Relaxed structures: Fm-3m Pt(110) on F-43m SiGe(110)

6 cells of Pt(110) on 3 of SiGe(110), with [1-11] along [1-1-2]; the film is strained by −0.6% and −0.6% in the plane and +1.2% along its normal. The learned potential PET-MAD placed the film on the substrate, for up to three pairs of terminations. DFT then relaxed up to 6 Å on each side of the interface, with the rest of the substrate held and the rest of the film rigid, and the same atoms of each slab alone.

The interface (Ge36H6Pt54Si36), relaxed in r2SCAN+rVV10:
132
Lattice="3.9106 5.5305 0 -7.8213 5.5305 0 0 0 50.4" pbc="T T F"
H -1.949 3.64 7.434
H 1.962 3.64 7.434
H -1.949 9.171 7.434
H 0.014 0.519 7.464
H -3.897 6.05 7.464
H 0.014 6.05 7.464
Si 0.007 1.399 8.671
Ge -1.948 2.748 8.687
Si -3.903 6.929 8.671
Si 0.007 6.929 8.671
Ge -5.858 8.278 8.687
Ge -1.948 8.278 8.687
Si -5.86 4.153 10.606
Si -1.95 4.153 10.606
Si 1.961 4.153 10.606
Ge -7.814 5.533 10.607
Ge -3.903 5.533 10.607
Ge 0.007 5.533 10.607
Si 0.003 1.384 12.559
Ge -1.952 2.767 12.561
Si -3.908 6.914 12.559
Si 0.003 6.914 12.559
Ge -5.862 8.297 12.561
Ge -1.952 8.297 12.561
Ge 0 0 14.515
Si -5.866 4.148 14.515
Si -1.955 4.148 14.515
Si 1.955 4.148 14.515
Ge -3.911 5.53 14.515
Ge 0 5.531 14.515
Si 0 1.383 16.47
Ge -1.955 2.765 16.47
Ge 1.955 2.765 16.47
Si -3.911 6.913 16.47
Si 0 6.913 16.47
Ge -1.955 8.296 16.47
Ge 0 0 18.426
Si -5.866 4.148 18.426
Si -1.955 4.148 18.426
Si 1.955 4.148 18.426
Ge -3.911 5.53 18.426
Ge 0 5.531 18.426
Si 0 1.383 20.381
Ge -1.955 2.765 20.381
Ge 1.955 2.765 20.381
Si -3.911 6.913 20.381
Si 0 6.913 20.381
Ge -1.955 8.296 20.381
Ge 0 0 22.336
Si -5.866 4.148 22.336
Si -1.955 4.148 22.336
Si 1.955 4.148 22.336
Ge -3.911 5.53 22.336
Ge 0 5.531 22.336
Si 0 1.383 24.292
Ge -1.955 2.765 24.292
Ge 1.955 2.765 24.292
Si -3.911 6.913 24.292
Si 0 6.913 24.292
Ge -1.955 8.296 24.292
Si -5.873 4.155 26.21
Ge -0.006 5.468 26.179
Ge -7.779 5.587 26.235
Si -1.99 4.087 26.325
Si 2.013 4.192 26.259
Ge -3.921 5.522 26.291
Ge -1.951 8.176 28.049
Si 0.13 1.611 28.055
Si -0.013 6.806 28.125
Si -3.96 6.887 28.29
Ge -1.915 2.765 28.439
Ge 2.088 3.043 28.377
Ge -0.661 5.028 29.667
Ge -7.069 5.977 29.981
Si -2.162 9.359 30.063
Ge -3.852 6.09 30.676
Si 2.319 3.964 30.854
Si -2.487 2.425 30.957
Pt 0.655 5.549 31.606
Pt -4.471 3.693 31.686
Pt -1.964 4.752 31.69
Pt -5.93 7.313 31.727
Pt -0.748 0.919 31.768
Pt -3.357 8.34 31.754
Pt -0.042 3.251 33.17
Pt -1.322 6.978 33.187
Pt -2.633 2.321 33.319
Pt 2.557 4.151 33.287
Pt -6.542 5.054 33.258
Pt -3.941 6.007 33.308
Pt -1.968 4.644 34.631
Pt 0.613 5.538 34.632
Pt -5.915 7.383 34.65
Pt -0.678 0.93 34.679
Pt -4.587 3.703 34.67
Pt -3.285 8.307 34.668
Pt -0.035 3.249 36.041
Pt -1.327 6.921 36.05
Pt -2.636 2.321 36.078
Pt 2.574 4.157 36.073
Pt -6.545 5.083 36.066
Pt -3.94 6.008 36.074
Pt -0.682 0.937 37.479
Pt -4.593 3.702 37.479
Pt -1.985 4.624 37.479
Pt 0.622 5.546 37.479
Pt -5.896 7.389 37.479
Pt -3.289 8.311 37.479
Pt -2.636 2.32 38.858
Pt -0.029 3.242 38.858
Pt 2.578 4.164 38.858
Pt -6.547 5.086 38.858
Pt -3.94 6.007 38.858
Pt -1.333 6.929 38.858
Pt -0.679 0.938 40.262
Pt -4.59 3.703 40.262
Pt -1.983 4.625 40.262
Pt 0.624 5.547 40.262
Pt -5.894 7.39 40.262
Pt -3.287 8.312 40.262
Pt -2.633 2.319 41.762
Pt -0.026 3.24 41.762
Pt 2.581 4.162 41.762
Pt -6.544 5.084 41.762
Pt -3.937 6.006 41.762
Pt -1.329 6.927 41.762
Pt -0.677 0.936 42.965
Pt -4.588 3.702 42.965
Pt -1.98 4.623 42.965
Pt 0.627 5.545 42.965
Pt -5.891 7.389 42.965
Pt -3.284 8.31 42.965

The strained slab of Fm-3m Pt(110) alone (Pt54), relaxed in r2SCAN+rVV10:
54
Lattice="3.9106 5.5305 0 -7.8213 5.5305 0 0 0 24" pbc="T T F"
Pt -0.654 0.952 6.543
Pt -4.565 3.717 6.543
Pt -1.958 4.639 6.543
Pt 0.65 5.561 6.543
Pt -5.868 7.404 6.543
Pt -3.261 8.326 6.543
Pt -2.61 2.334 7.729
Pt -0.003 3.256 7.729
Pt 2.604 4.178 7.729
Pt -6.52 5.1 7.729
Pt -3.913 6.021 7.729
Pt -1.306 6.943 7.729
Pt -0.655 0.952 9.246
Pt -4.566 3.717 9.246
Pt -1.959 4.639 9.246
Pt 0.648 5.56 9.246
Pt -5.87 7.404 9.246
Pt -3.262 8.326 9.246
Pt -2.611 2.334 10.592
Pt -0.004 3.256 10.592
Pt 2.603 4.178 10.592
Pt -6.522 5.099 10.592
Pt -3.915 6.021 10.592
Pt -1.308 6.943 10.592
Pt -0.656 0.952 12.008
Pt -4.566 3.717 12.008
Pt -1.959 4.639 12.008
Pt 0.648 5.561 12.008
Pt -5.87 7.404 12.008
Pt -3.263 8.326 12.008
Pt -2.61 2.335 13.387
Pt -0.003 3.257 13.387
Pt 2.604 4.179 13.387
Pt -6.521 5.1 13.387
Pt -3.914 6.022 13.387
Pt -1.307 6.944 13.387
Pt -0.653 0.953 14.791
Pt -4.564 3.718 14.791
Pt -1.957 4.64 14.791
Pt 0.65 5.562 14.791
Pt -5.868 7.405 14.791
Pt -3.26 8.327 14.791
Pt -2.607 2.333 16.291
Pt 0 3.255 16.291
Pt 2.607 4.177 16.291
Pt -6.518 5.099 16.291
Pt -3.91 6.021 16.291
Pt -1.303 6.942 16.291
Pt -0.651 0.951 17.494
Pt -4.561 3.716 17.494
Pt -1.954 4.638 17.494
Pt 0.653 5.56 17.494
Pt -5.865 7.403 17.494
Pt -3.258 8.325 17.494
